Relaxed structures from a DFT study of Mo(C2H4)F4 adsorbed on Mo(110)

They can include metastable forms and reference structures, such as a clean host or a free molecule. Learned potentials proposed many of the starting structures, and made any amorphous part.

A slab (C2F4H4Mo65), relaxed in rev-vdW-DF2 with the first 32 atoms held:
75
Lattice="10.9074 0 0 -3.6358 10.2836 0 0 0 25" pbc="T T F"
Mo 0 0 6
Mo 2.727 0 6
Mo 5.454 0 6
Mo 8.181 0 6
Mo -0.909 2.571 6
Mo 1.818 2.571 6
Mo 4.545 2.571 6
Mo 7.272 2.571 6
Mo -1.818 5.142 6
Mo 0.909 5.142 6
Mo 3.636 5.142 6
Mo 6.363 5.142 6
Mo -2.727 7.713 6
Mo 0 7.713 6
Mo 2.727 7.713 6
Mo 5.454 7.713 6
Mo 0.909 1.285 8.226
Mo 3.636 1.285 8.226
Mo 6.363 1.285 8.226
Mo 9.089 1.285 8.226
Mo 0 3.856 8.226
Mo 2.727 3.856 8.226
Mo 5.454 3.856 8.226
Mo 8.181 3.856 8.226
Mo -0.909 6.427 8.226
Mo 1.818 6.427 8.226
Mo 4.545 6.427 8.226
Mo 7.272 6.427 8.226
Mo -1.818 8.998 8.226
Mo 0.909 8.998 8.226
Mo 3.636 8.998 8.226
Mo 6.363 8.998 8.226
Mo 8.178 0.001 10.449
Mo 4.578 2.61 10.434
Mo 8.172 7.697 10.446
Mo 5.45 0.003 10.468
Mo -0.891 2.56 10.47
Mo 1.83 2.567 10.469
Mo 7.28 2.567 10.483
Mo -1.805 5.132 10.459
Mo 0.913 5.148 10.454
Mo 3.63 5.149 10.451
Mo 6.373 5.126 10.474
Mo -0.014 7.726 10.485
Mo 2.712 7.729 10.466
Mo 5.454 7.703 10.463
Mo -3.616 10.271 10.477
Mo -0.906 10.278 10.463
Mo 9.165 1.247 12.605
Mo 3.648 1.292 12.583
Mo 6.431 1.271 12.615
Mo 8.243 3.845 12.65
Mo -0.022 3.853 12.599
Mo 2.749 3.866 12.595
Mo 5.383 3.916 12.606
Mo -0.846 6.365 12.596
Mo 1.823 6.428 12.596
Mo 4.541 6.427 12.584
Mo 7.333 6.423 12.601
Mo 3.631 9.037 12.596
Mo 6.296 9.025 12.603
Mo -1.851 8.924 12.7
Mo 0.921 8.982 12.74
Mo 0.906 1.295 12.752
F 6.643 3.052 14.1
C 7.585 8.099 14.285
H 7.416 7.018 14.614
Mo 2.927 0.186 14.662
H 6.667 8.654 14.664
F 1.183 1.264 14.885
F 0.833 9.16 14.893
C -2.092 8.648 14.992
H -1.45 7.863 15.414
H -2.435 9.318 15.804
F 3.706 1.293 16.002

A slab (C2F4H4Mo65), relaxed in rev-vdW-DF2 with the first 32 atoms held:
75
Lattice="10.9074 0 0 -3.6358 10.2836 0 0 0 25" pbc="T T F"
Mo 0 0 6
Mo 2.727 0 6
Mo 5.454 0 6
Mo 8.181 0 6
Mo -0.909 2.571 6
Mo 1.818 2.571 6
Mo 4.545 2.571 6
Mo 7.272 2.571 6
Mo -1.818 5.142 6
Mo 0.909 5.142 6
Mo 3.636 5.142 6
Mo 6.363 5.142 6
Mo -2.727 7.713 6
Mo 0 7.713 6
Mo 2.727 7.713 6
Mo 5.454 7.713 6
Mo 0.909 1.285 8.226
Mo 3.636 1.285 8.226
Mo 6.363 1.285 8.226
Mo 9.089 1.285 8.226
Mo 0 3.856 8.226
Mo 2.727 3.856 8.226
Mo 5.454 3.856 8.226
Mo 8.181 3.856 8.226
Mo -0.909 6.427 8.226
Mo 1.818 6.427 8.226
Mo 4.545 6.427 8.226
Mo 7.272 6.427 8.226
Mo -1.818 8.998 8.226
Mo 0.909 8.998 8.226
Mo 3.636 8.998 8.226
Mo 6.363 8.998 8.226
Mo 9.979 2.54 10.44
Mo 2.749 7.746 10.442
Mo -0.901 10.28 10.45
Mo 5.442 0.016 10.459
Mo 1.786 2.592 10.49
Mo 4.517 2.588 10.473
Mo 7.258 2.576 10.468
Mo -1.791 5.119 10.491
Mo 0.906 5.143 10.453
Mo 6.362 5.144 10.452
Mo 3.611 5.16 10.475
Mo -2.699 7.699 10.462
Mo 0.028 7.701 10.47
Mo 5.469 7.708 10.457
Mo 4.526 10.276 10.452
Mo 7.273 10.275 10.466
Mo 3.67 9.042 12.546
Mo 0.972 1.198 12.608
Mo 3.639 1.29 12.602
Mo 6.361 1.319 12.609
Mo 9.046 1.309 12.599
Mo 5.439 3.868 12.596
Mo 8.087 3.89 12.595
Mo 4.603 6.448 12.586
Mo 7.27 6.425 12.601
Mo 1.882 6.518 12.645
Mo -1.811 8.988 12.597
Mo 6.396 8.977 12.575
Mo 0.9 9.063 12.591
Mo 2.701 3.889 12.735
Mo -0.895 6.419 12.705
Mo -0.073 3.749 12.777
C -0.407 2.027 14.28
H 0.457 1.372 14.639
H 9.562 1.431 14.575
Mo 0.9 5.189 14.666
F 1.918 7.019 14.708
F -0.772 6.364 14.816
F 2.596 4.033 14.855
C -0.395 3.328 15.033
H 9.531 3.62 15.432
H 0.328 3.271 15.868
F 0.986 5.296 16.595

A slab (C2F4H4Mo65, net moment 0.3 μB), relaxed in rev-vdW-DF2 with the first 32 atoms held:
75
Lattice="10.9074 0 0 -3.6358 10.2836 0 0 0 25" pbc="T T F"
Mo 0 0 6
Mo 2.727 0 6
Mo 5.454 0 6
Mo 8.181 0 6
Mo -0.909 2.571 6
Mo 1.818 2.571 6
Mo 4.545 2.571 6
Mo 7.272 2.571 6
Mo -1.818 5.142 6
Mo 0.909 5.142 6
Mo 3.636 5.142 6
Mo 6.363 5.142 6
Mo -2.727 7.713 6
Mo 0 7.713 6
Mo 2.727 7.713 6
Mo 5.454 7.713 6
Mo 0.909 1.285 8.226
Mo 3.636 1.285 8.226
Mo 6.363 1.285 8.226
Mo 9.089 1.285 8.226
Mo 0 3.856 8.226
Mo 2.727 3.856 8.226
Mo 5.454 3.856 8.226
Mo 8.181 3.856 8.226
Mo -0.909 6.427 8.226
Mo 1.818 6.427 8.226
Mo 4.545 6.427 8.226
Mo 7.272 6.427 8.226
Mo -1.818 8.998 8.226
Mo 0.909 8.998 8.226
Mo 3.636 8.998 8.226
Mo 6.363 8.998 8.226
Mo 8.205 0.021 10.445
Mo 0.9 5.133 10.437
Mo 2.757 7.74 10.431
Mo 5.451 0.004 10.461
Mo 9.977 2.543 10.451
Mo 1.792 2.574 10.469
Mo 4.522 2.578 10.46
Mo 7.255 2.58 10.458
Mo -1.798 5.127 10.475
Mo 6.352 5.148 10.468
Mo 3.611 5.16 10.497
Mo -2.703 7.693 10.474
Mo 0.027 7.7 10.476
Mo 5.468 7.707 10.473
Mo -3.624 10.267 10.459
Mo -0.909 10.278 10.454
Mo 0.911 1.22 12.584
Mo 3.648 1.26 12.592
Mo 6.328 1.32 12.587
Mo 9.072 1.255 12.55
Mo 5.447 3.842 12.606
Mo 8.134 3.849 12.589
Mo 7.279 6.422 12.608
Mo -1.807 8.99 12.595
Mo 0.896 9.049 12.619
Mo 3.67 9.018 12.566
Mo 6.37 8.967 12.603
Mo -0.047 3.784 12.664
Mo 2.694 3.825 12.689
Mo -0.873 6.414 12.73
Mo 4.605 6.363 12.668
Mo 1.877 6.506 12.704
C 2.397 8.218 14.328
H 3.285 8.924 14.551
Mo 1.028 5.145 14.664
C 2.767 6.806 14.694
F -0.322 3.598 14.776
F 2.642 3.897 14.822
F -0.668 6.326 14.83
H 3.889 6.634 14.76
H 1.568 8.632 14.944
H 2.446 6.509 15.718
F 1.038 5.231 16.604

A slab (C2F4H4Mo65, net moment 0.1 μB), relaxed in rev-vdW-DF2 with the first 32 atoms held:
75
Lattice="10.9074 0 0 -3.6358 10.2836 0 0 0 25" pbc="T T F"
Mo 0 0 6
Mo 2.727 0 6
Mo 5.454 0 6
Mo 8.181 0 6
Mo -0.909 2.571 6
Mo 1.818 2.571 6
Mo 4.545 2.571 6
Mo 7.272 2.571 6
Mo -1.818 5.142 6
Mo 0.909 5.142 6
Mo 3.636 5.142 6
Mo 6.363 5.142 6
Mo -2.727 7.713 6
Mo 0 7.713 6
Mo 2.727 7.713 6
Mo 5.454 7.713 6
Mo 0.909 1.285 8.226
Mo 3.636 1.285 8.226
Mo 6.363 1.285 8.226
Mo 9.089 1.285 8.226
Mo 0 3.856 8.226
Mo 2.727 3.856 8.226
Mo 5.454 3.856 8.226
Mo 8.181 3.856 8.226
Mo -0.909 6.427 8.226
Mo 1.818 6.427 8.226
Mo 4.545 6.427 8.226
Mo 7.272 6.427 8.226
Mo -1.818 8.998 8.226
Mo 0.909 8.998 8.226
Mo 3.636 8.998 8.226
Mo 6.363 8.998 8.226
Mo 9.976 2.541 10.443
Mo 0.911 5.14 10.445
Mo 6.378 5.148 10.446
Mo 2.748 7.744 10.443
Mo -0.909 10.268 10.446
Mo 5.437 0.013 10.468
Mo 8.182 -0.001 10.467
Mo 1.8 2.576 10.481
Mo 4.519 2.589 10.471
Mo 7.253 2.583 10.467
Mo -1.798 5.124 10.472
Mo 3.626 5.157 10.481
Mo -2.7 7.694 10.475
Mo 0.024 7.7 10.472
Mo 5.473 7.706 10.461
Mo -3.623 10.268 10.461
Mo 0.911 1.225 12.575
Mo 3.65 1.325 12.633
Mo 6.409 1.253 12.59
Mo 9.077 1.252 12.571
Mo 5.423 3.831 12.631
Mo 8.097 3.837 12.593
Mo 4.603 6.448 12.574
Mo 7.273 6.406 12.594
Mo -1.797 9.005 12.595
Mo 3.664 9.021 12.571
Mo 6.385 8.983 12.595
Mo 0.9 9.084 12.593
Mo -0.077 3.757 12.661
Mo -0.859 6.392 12.706
Mo 1.887 6.534 12.661
Mo 2.634 3.922 12.78
C 3.894 3.037 14.368
H 3.892 1.946 14.683
H 4.92 3.415 14.675
Mo 0.927 5.131 14.653
F -0.315 3.529 14.785
F -0.796 6.346 14.8
F 2.02 6.839 14.784
C 2.804 3.806 15.098
H 2.2 3.128 15.719
H 3.242 4.606 15.713
F 0.877 5.168 16.583

A slab (C2F4H4Mo65), relaxed in rev-vdW-DF2 with the first 32 atoms held:
75
Lattice="10.9074 0 0 -3.6358 10.2836 0 0 0 25" pbc="T T F"
Mo 0 0 6
Mo 2.727 0 6
Mo 5.454 0 6
Mo 8.181 0 6
Mo -0.909 2.571 6
Mo 1.818 2.571 6
Mo 4.545 2.571 6
Mo 7.272 2.571 6
Mo -1.818 5.142 6
Mo 0.909 5.142 6
Mo 3.636 5.142 6
Mo 6.363 5.142 6
Mo -2.727 7.713 6
Mo 0 7.713 6
Mo 2.727 7.713 6
Mo 5.454 7.713 6
Mo 0.909 1.285 8.226
Mo 3.636 1.285 8.226
Mo 6.363 1.285 8.226
Mo 9.089 1.285 8.226
Mo 0 3.856 8.226
Mo 2.727 3.856 8.226
Mo 5.454 3.856 8.226
Mo 8.181 3.856 8.226
Mo -0.909 6.427 8.226
Mo 1.818 6.427 8.226
Mo 4.545 6.427 8.226
Mo 7.272 6.427 8.226
Mo -1.818 8.998 8.226
Mo 0.909 8.998 8.226
Mo 3.636 8.998 8.226
Mo 6.363 8.998 8.226
Mo 9.976 2.528 10.423
Mo 6.373 5.143 10.448
Mo -0.908 10.265 10.443
Mo 5.445 0.009 10.464
Mo 1.829 2.567 10.474
Mo 4.53 2.586 10.469
Mo 7.262 2.583 10.454
Mo -1.813 5.136 10.465
Mo 0.912 5.156 10.459
Mo 3.632 5.15 10.475
Mo -2.711 7.695 10.471
Mo 0.011 7.699 10.47
Mo 2.737 7.727 10.452
Mo 5.469 7.704 10.456
Mo -3.625 10.275 10.484
Mo 4.546 10.271 10.48
Mo 0.937 1.24 12.61
Mo 6.432 1.24 12.597
Mo 3.616 1.303 12.637
Mo 9.024 1.339 12.616
Mo 0.003 3.841 12.574
Mo 5.423 3.82 12.628
Mo 8.166 3.826 12.592
Mo 4.58 6.444 12.578
Mo 7.261 6.444 12.598
Mo 1.871 6.502 12.646
Mo -1.728 8.949 12.599
Mo 3.647 9.008 12.582
Mo 6.41 8.956 12.636
Mo 0.913 9.054 12.599
Mo 2.708 3.875 12.748
Mo -0.929 6.428 12.746
F 10.261 0.429 14.102
C 3.896 3.005 14.392
H 3.865 1.907 14.687
H 4.92 3.358 14.716
Mo 0.749 4.769 14.699
F 1.839 6.498 14.752
F -0.737 6.21 14.88
C 2.8 3.792 15.1
H 3.232 4.635 15.661
H 2.243 3.112 15.77
F -0.176 3.546 15.799
